Relaxed structures: Cu3Sb with Ag on 5 of 18 Cu sites and Ga on 3 of 6 Sb sites

The cell and atoms relaxed within their starting symmetry. The learned potential PET-MAD chose the sites of any additives.

The crystal (Ag5Cu13Ga3Sb3), relaxed in r2SCAN:
24
Lattice="6.3688 -0.0327 -0.1247 2.7259 6.6723 0.1845 0.708 1.7374 8.4045" pbc="T T T"
Ag 5.902 1.84 0.365
Ag 6.676 6.39 0.569
Sb 3.793 6.166 0.983
Ag 1.812 4.041 1.148
Cu 5.509 4.107 1.65
Ga 3.728 2.173 1.891
Cu 1.299 1.764 2.5
Cu 8.263 6.875 2.754
Cu 5.668 6.573 3.177
Ag 3.713 4.585 3.582
Cu 5.533 2.414 3.693
Sb 7.208 4.539 3.679
Cu 3.036 1.979 4.326
Ga 3.647 7.261 4.845
Cu 7.546 6.938 5.214
Cu 5.392 5.536 5.526
Ag 7.447 3.023 6.045
Sb 4.523 2.982 6.236
Cu 2.9 5.135 6.153
Cu 5.449 7.645 6.848
Cu 9.29 7.266 7.168
Ga 7.171 5.758 7.366
Cu 4.722 5.358 8.002
Cu 2.861 3.52 8.223
